Relaxed structures: P63/mmc Mg(0001) on P-3m1 SrZn2As2(0001)

7 cells of Mg(0001) on 4 of SrZn2As2(0001), with [41-50] along [11-20]; the film is strained by +1.1% and +1.1% in the plane and −0.4% along its normal. The learned potential PET-MAD placed the film on the substrate, for up to three pairs of terminations. DFT then relaxed up to 6 Å on each side of the interface, with the rest of the substrate held and the rest of the film rigid, and the same atoms of each slab alone.

The interface (As32Mg35Sr16Zn32), relaxed in r2SCAN+rVV10:
115
Lattice="8.4045 0 0 -4.2022 7.2785 0 0 0 53.76" pbc="T T F"
Zn 2.1 1.214 7.163
Zn 6.303 1.214 7.163
Zn -0.001 4.853 7.163
Zn 4.202 4.853 7.163
As -0.003 2.425 7.511
As 4.199 2.425 7.511
As -2.104 6.065 7.511
As 2.098 6.065 7.511
Sr 0 0.004 9.617
Sr 4.203 0.004 9.617
Sr -2.101 3.643 9.617
Sr 2.101 3.643 9.617
As 2.101 1.213 11.588
As 6.303 1.213 11.588
As 0 4.852 11.588
As 4.202 4.852 11.588
Zn 0 2.426 12.308
Zn 4.202 2.426 12.308
Zn -2.101 6.065 12.308
Zn 2.101 6.065 12.308
Zn 2.101 1.213 14.177
Zn 6.303 1.213 14.177
Zn 0 4.852 14.177
Zn 4.202 4.852 14.177
As 0 2.426 14.897
As 4.202 2.426 14.897
As -2.101 6.065 14.897
As 2.101 6.065 14.897
Sr 0 0 16.866
Sr 4.202 0 16.866
Sr -2.101 3.639 16.866
Sr 2.101 3.639 16.866
As 2.101 1.213 18.835
As 6.303 1.213 18.835
As 0 4.852 18.835
As 4.202 4.852 18.835
Zn 0 2.426 19.555
Zn 4.202 2.426 19.555
Zn -2.101 6.065 19.555
Zn 2.101 6.065 19.555
Zn 2.101 1.213 21.424
Zn 6.303 1.213 21.424
Zn 0 4.852 21.424
Zn 4.202 4.852 21.424
As 0 2.426 22.144
As 4.202 2.426 22.144
As -2.101 6.065 22.144
As 2.101 6.065 22.144
Sr 0 0 24.113
Sr 4.202 0 24.113
Sr -2.101 3.639 24.113
Sr 2.101 3.639 24.113
As 2.101 1.213 26.082
As 6.303 1.213 26.082
As 0 4.852 26.082
As 4.202 4.852 26.082
Zn 0 2.426 26.802
Zn 4.202 2.426 26.802
Zn -2.101 6.065 26.802
Zn 2.101 6.065 26.802
Zn 2.101 1.213 28.67
Zn 6.303 1.213 28.67
Zn 0 4.852 28.67
Zn 4.202 4.852 28.67
As 0.009 2.425 29.389
As 4.204 2.43 29.39
As -2.096 6.066 29.372
As 2.102 6.061 29.391
Sr 4.175 0.005 31.329
Sr -2.088 3.671 31.32
Sr -4.182 7.264 31.325
Sr 2.1 3.64 31.381
As 6.304 1.229 33.179
As 4.211 4.833 33.407
As 0.023 4.896 33.441
As 2.067 1.231 33.463
Zn -2.116 6.067 34.004
Zn 4.259 2.363 34.066
Zn -0.108 2.45 34.065
Zn 2.16 6.165 34.056
Mg 6.306 1.234 35.969
Mg 3.272 0.287 36.109
Mg -1.373 4.318 36.098
Mg 4.422 6.323 36.113
Mg 0.912 2.215 36.535
Mg 1.488 5.388 36.546
Mg 3.916 3.308 36.555
Mg -0.363 0.797 38.946
Mg -2.114 6.052 38.858
Mg 0.842 7.151 38.942
Mg 2.669 1.851 38.992
Mg 5.756 2.927 38.968
Mg 0.269 4.013 38.998
Mg 3.314 5.011 39.01
Mg 3.292 0.165 41.539
Mg 6.294 1.205 41.539
Mg 0.891 2.245 41.539
Mg 3.893 3.285 41.539
Mg -1.51 4.324 41.539
Mg 1.491 5.364 41.539
Mg 4.493 6.404 41.539
Mg -0.308 0.857 44.123
Mg 2.694 1.897 44.123
Mg 5.696 2.937 44.123
Mg 0.293 3.977 44.123
Mg 3.294 5.016 44.123
Mg -2.109 6.056 44.123
Mg 0.893 7.096 44.123
Mg 3.293 0.165 46.726
Mg 6.295 1.205 46.726
Mg 0.892 2.244 46.726
Mg 3.893 3.284 46.726
Mg -1.51 4.324 46.726
Mg 1.492 5.364 46.726
Mg 4.494 6.404 46.726

The strained slab of P63/mmc Mg(0001) alone (Mg35), relaxed in r2SCAN+rVV10:
35
Lattice="8.4045 0 0 -4.2022 7.2785 0 0 0 24" pbc="T T F"
Mg 3.322 0.181 6.792
Mg 6.324 1.221 6.792
Mg 0.921 2.261 6.793
Mg 3.923 3.3 6.793
Mg -1.48 4.34 6.792
Mg 1.522 5.38 6.792
Mg 4.523 6.42 6.792
Mg -0.299 0.877 9.433
Mg 2.703 1.917 9.433
Mg 5.705 2.957 9.433
Mg 0.302 3.997 9.433
Mg 3.303 5.037 9.433
Mg -2.099 6.076 9.433
Mg 0.902 7.116 9.433
Mg 3.315 0.185 11.998
Mg 6.317 1.225 11.998
Mg 0.914 2.265 11.998
Mg 3.915 3.304 11.998
Mg -1.487 4.344 11.998
Mg 1.514 5.384 11.998
Mg 4.516 6.424 11.998
Mg -0.285 0.877 14.582
Mg 2.717 1.917 14.582
Mg 5.718 2.957 14.582
Mg 0.315 3.996 14.582
Mg 3.317 5.036 14.582
Mg -2.086 6.076 14.582
Mg 0.916 7.116 14.582
Mg 3.316 0.185 17.184
Mg 6.317 1.224 17.184
Mg 0.915 2.264 17.184
Mg 3.916 3.304 17.184
Mg -1.487 4.344 17.184
Mg 1.515 5.384 17.184
Mg 4.516 6.423 17.184
